Relaxed crystal structures

ZrIr3B4 (P63/m), relaxed in r2SCAN:
{"group": "P6_3/m", "cell": {"a": 7.585, "c": 3.527}, "sites": [["Zr", "2c", "1/3", "2/3", 0.25], ["Ir", "6h", 0.3309, 0.0739, 0.25], ["B", "2b", 0, 0, 0], ["B", "6h", 0.4474, 0.3967, 0.25]]}

ZrVB4 (P6/mmm), relaxed in r2SCAN:
{"group": "P6/mmm", "cell": {"a": 3.077, "c": 6.578}, "sites": [["Zr", "1a", 0, 0, 0], ["V", "1b", 0, 0, 0.5], ["B", "4h", "1/3", "2/3", 0.2732]]}

Zr2Ta3B14 (Amm2), relaxed in r2SCAN:
{"group": "Amm2", "cell": {"a": 20.611, "b": 5.36, "c": 3.097}, "sites": [["Ta", "2a", 0, 0, 0], ["Ta", "4c", 0.2456, 0, 0.1763], ["Zr", "4c", 0.4129, 0, 0.1771], ["B", "8f", 0.081, 0.3293, -0.0134], ["B", "8f", 0.1642, 0.3282, 0.1917], ["B", "8f", 0.3258, 0.3336, 0.1767], ["B", "4e", 0.5, 0.3335, 0.1771]]}

Zr2Ta2B15 (P-6m2), relaxed in r2SCAN:
{"group": "P-6m2", "cell": {"a": 5.333, "c": 6.704}, "sites": [["Zr", "1a", 0, 0, 0], ["Zr", "1c", "1/3", "2/3", 0], ["Ta", "1e", "2/3", "1/3", 0], ["Ta", "1f", "2/3", "1/3", 0.5], ["B", "3k", 0.1166, 0.8834, 0.5], ["B", "12o", 0.3309, -0.006, 0.2654]]}

TaB4 (C2/m), relaxed in r2SCAN:
{"group": "C2/m", "cell": {"a": 3.064, "b": 5.27, "c": 5.119, "beta": 96.34}, "sites": [["Ta", "2a", 0, 0, 0], ["B", "8j", 0.0762, 0.3299, 0.3318]]}

ZrTaB5 (C2/m), relaxed in r2SCAN:
{"group": "C2/m", "cell": {"a": 3.113, "b": 5.394, "c": 15.478, "beta": 92.03}, "sites": [["Zr", "4i", 0.0199, 0, 0.1159], ["Ta", "4i", 0.0586, 0, 0.337], ["B", "4g", 0, 0.3337, 0], ["B", "8j", 0.0399, 0.3337, 0.2311], ["B", "8j", 0.0917, 0.3278, 0.4449]]}

Zr2W3B14 (P-6m2), relaxed in r2SCAN:
{"group": "P-6m2", "cell": {"a": 3.044, "c": 21.318}, "sites": [["W", "1a", 0, 0, 0], ["B", "2h", "1/3", "2/3", 0.0705], ["B", "2g", 0, 0, 0.1037], ["B", "2h", "1/3", "2/3", 0.1515], ["B", "2g", 0, 0, 0.1846], ["W", "2h", "1/3", "2/3", 0.2548], ["B", "2g", 0, 0, 0.3292], ["B", "2i", "2/3", "1/3", 0.3313], ["Zr", "2h", "1/3", "2/3", 0.4147], ["B", "1b", 0, 0, 0.5], ["B", "1f", "2/3", "1/3", 0.5]]}

ZrTa2B7 (C2/m), relaxed in r2SCAN:
{"group": "C2/m", "cell": {"a": 11.447, "b": 5.342, "c": 7.023, "beta": 115.53}, "sites": [["Zr", "4i", 0.2854, 0, 0.4288], ["Ta", "4i", 0.8567, 0, 0.2828], ["Ta", "4i", 0.4287, 0, 0.142], ["B", "4h", 0, 0.3302, 0.5], ["B", "8j", 0.1375, 0.331, 0.2041], ["B", "8j", 0.2913, 0.3345, 0.9357], ["B", "8j", 0.4345, 0.3364, 0.6543]]}
